Relaxed structures from a DFT study of Cl substituting for Al at the (101)[010] symmetric tilt grain boundary in θ-CuAl2

They can include metastable forms and reference structures, such as a clean host or a free molecule. Learned potentials proposed many of the starting structures, and made any amorphous part.

A bicrystal and its third vector (Al111ClCu56), relaxed in r2SCAN:
168
Lattice="9.0021 -3.8423 -0.0001 6.0014 7.6847 0 -0.0001 0.0002 26.5758" pbc="T T T"
Cu 6.041 -1.506 0.002
Al 4.081 0.086 0.002
Al 10.084 0.088 0.002
Al 0.993 0.968 0.002
Al 6.997 0.965 0.002
Cu 3.039 2.34 0.002
Cu 9.041 2.34 0.002
Al 7.076 3.925 0.002
Al 13.078 3.923 0.002
Al 4.005 4.801 0.002
Al 10 4.803 0.002
Cu 6.043 6.183 0.002
Al 8.061 -1.404 1.563
Al 5.063 2.436 1.565
Al 11.065 2.437 1.562
Al 8.066 6.282 1.563
Cu 8.971 -3.801 1.956
Cu 5.968 0.041 1.953
Cu 11.968 0.044 1.954
Cu 8.967 3.883 1.954
Al 2.095 1.579 2.364
Al 8.091 1.579 2.364
Al 5.096 5.419 2.366
Al 11.095 5.421 2.362
Al 3.969 0.075 3.493
Al 9.966 0.076 3.493
Al 6.965 3.915 3.493
Al 12.968 3.915 3.489
Cu 8.998 -2.259 3.804
Cu 6.001 1.581 3.809
Cu 12 1.579 3.806
Cu 8.997 5.424 3.801
Al 6.96 -0.765 4.17
Al 3.965 3.077 4.162
Al 9.956 3.074 4.166
Al 6.955 6.916 4.169
Al 2.042 1.588 5.352
Al 8.04 1.585 5.366
Al 5.038 5.427 5.361
Al 11.035 5.423 5.356
Cu 2.998 -0.762 5.682
Cu 9.008 -0.76 5.69
Cu 6.006 3.083 5.692
Cu 11.998 3.08 5.681
Al 8.035 -3.097 6.024
Al 5.047 0.737 6.03
Al 11.044 0.743 6.032
Al 8.049 4.583 6.032
Al 6.97 -0.752 7.22
Al 3.975 3.095 7.218
Al 9.966 3.089 7.237
Al 6.968 6.937 7.217
Cu 3.005 0.75 7.551
Cu 9.006 0.757 7.571
Cu 6.012 4.601 7.561
Cu 12.004 4.589 7.555
Al 3.962 -1.6 7.891
Al 9.975 -1.584 7.897
Al 6.982 2.261 7.905
Al 12.973 2.251 7.885
Al 5.051 0.753 9.045
Al 8.051 -3.087 9.066
Al 11.057 0.749 9.082
Al 8.056 4.601 9.1
Cu 6.007 -1.595 9.437
Cu 3.026 2.27 9.425
Cu 6.014 6.109 9.435
Cu 9.015 2.248 9.483
Al 2.055 -0.061 9.753
Al 8.046 -0.102 9.759
Al 5.059 3.768 9.761
Al 11.05 3.778 9.768
Al 3.929 -1.558 10.925
Al 9.976 -1.579 10.9
Al 6.914 2.266 10.898
Al 12.961 2.289 10.906
Cu 0.062 -0.022 11.303
Cu 6.001 -0.036 11.263
Cu 3.063 3.808 11.323
Cu 9.031 3.814 11.341
Al 4.016 1.422 11.616
Al 10.169 1.592 11.622
Al 7.037 5.374 11.641
Al 7.022 -2.4 11.66
Cu 9.056 -2.359 13.289
Al 5.239 -1.062 13.29
Al 1.991 -0.086 13.296
Cl 8.772 0.628 13.289
Cu 5.951 1.472 13.29
Cu 12.063 1.536 13.289
Al 2.232 2.701 13.29
Al 14.071 2.93 13.29
Al 7.683 3.257 13.289
Al 4.955 3.788 13.297
Al 10.943 3.762 13.289
Cu 9.069 5.407 13.29
Al 7.023 -2.399 14.919
Al 7.033 5.37 14.939
Al 4.013 1.419 14.964
Al 10.169 1.593 14.957
Cu 9.031 3.814 15.239
Cu 0.062 -0.023 15.277
Cu 6.001 -0.036 15.316
Cu 3.061 3.808 15.258
Al 3.928 -1.558 15.654
Al 9.975 -1.578 15.679
Al 6.914 2.266 15.681
Al 12.961 2.289 15.673
Al 2.055 -0.061 16.826
Al 8.046 -0.102 16.82
Al 5.058 3.768 16.817
Al 11.049 3.778 16.811
Cu 6.006 -1.595 17.142
Cu 9.014 2.248 17.096
Cu 6.013 6.109 17.145
Cu 3.025 2.271 17.155
Al 8.051 -3.087 17.513
Al 11.057 0.75 17.498
Al 5.051 0.753 17.534
Al 8.056 4.602 17.479
Al 3.961 -1.6 18.688
Al 9.974 -1.584 18.682
Al 6.982 2.261 18.674
Al 12.973 2.251 18.695
Cu 3.005 0.751 19.028
Cu 9.006 0.757 19.009
Cu 6.012 4.601 19.018
Cu 12.003 4.59 19.025
Al 9.966 3.089 19.342
Al 6.969 -0.752 19.36
Al 3.974 3.095 19.361
Al 6.968 6.938 19.363
Al 5.047 0.738 20.549
Al 11.043 0.743 20.547
Al 8.049 4.583 20.547
Al 8.035 -3.097 20.556
Cu 2.998 -0.762 20.897
Cu 9.007 -0.759 20.889
Cu 6.006 3.084 20.887
Cu 11.998 3.08 20.898
Al 2.042 1.588 21.227
Al 8.04 1.585 21.213
Al 5.038 5.427 21.219
Al 11.034 5.424 21.223
Al 6.959 -0.765 22.41
Al 3.965 3.077 22.417
Al 9.956 3.074 22.413
Al 6.954 6.916 22.41
Cu 8.998 -2.259 22.775
Cu 6.001 1.581 22.77
Cu 11.999 1.579 22.774
Cu 8.996 5.425 22.778
Al 3.968 0.075 23.086
Al 9.966 0.076 23.086
Al 6.965 3.915 23.086
Al 12.968 3.915 23.09
Al 2.095 1.58 24.216
Al 8.091 1.579 24.215
Al 5.096 5.419 24.213
Al 11.095 5.421 24.217
Cu 8.971 -3.8 24.624
Cu 5.967 0.042 24.627
Cu 11.968 0.044 24.626
Cu 8.966 3.883 24.625
Al 8.061 -1.403 25.017
Al 5.063 2.437 25.014
Al 11.064 2.437 25.017
Al 8.066 6.283 25.017

A bicrystal and its third vector (Al27ClCu14), relaxed in r2SCAN:
42
Lattice="3.0007 3.8423 -0.0001 -3.0007 3.8423 0 -0.0007 -0.0004 26.7975" pbc="T T T"
Al 1.082 3.908 0.001
Al -1.989 4.771 0.001
Cu 0.042 6.164 0.001
Al -0.936 2.427 1.57
Cu 2.96 3.871 1.958
Al -0.922 5.408 2.371
Al 0.946 3.904 3.495
Cu -0.019 1.569 3.82
Al -2.067 3.059 4.179
Al -0.98 5.423 5.376
Cu -0.028 3.071 5.705
Al 2.012 4.573 6.042
Al -2.063 3.082 7.256
Cu -0.028 4.58 7.582
Al 0.94 2.236 7.914
Al 1.999 4.577 9.114
Cu -0.018 6.091 9.472
Al -0.978 3.789 9.8
Al 0.953 2.304 10.959
Cu 2.963 3.844 11.325
Al 1.3 5.643 11.641
Cu 0.171 1.436 13.4
Al 2.09 3.012 13.399
Cl -0.162 4.507 13.403
Al 1.295 5.638 15.157
Cu 2.961 3.842 15.474
Al 0.95 2.302 15.841
Al -0.98 3.787 17
Cu -0.021 6.09 17.328
Al 1.997 4.575 17.686
Al 0.938 2.235 18.885
Cu -0.03 4.579 19.218
Al -2.065 3.081 19.543
Al 2.011 4.572 20.757
Cu -0.03 3.07 21.094
Al -0.981 5.422 21.423
Al -2.069 3.058 22.62
Cu -0.021 1.568 22.979
Al 0.945 3.903 23.304
Al -0.924 5.407 24.429
Cu 2.959 3.869 24.841
Al -0.938 2.425 25.23
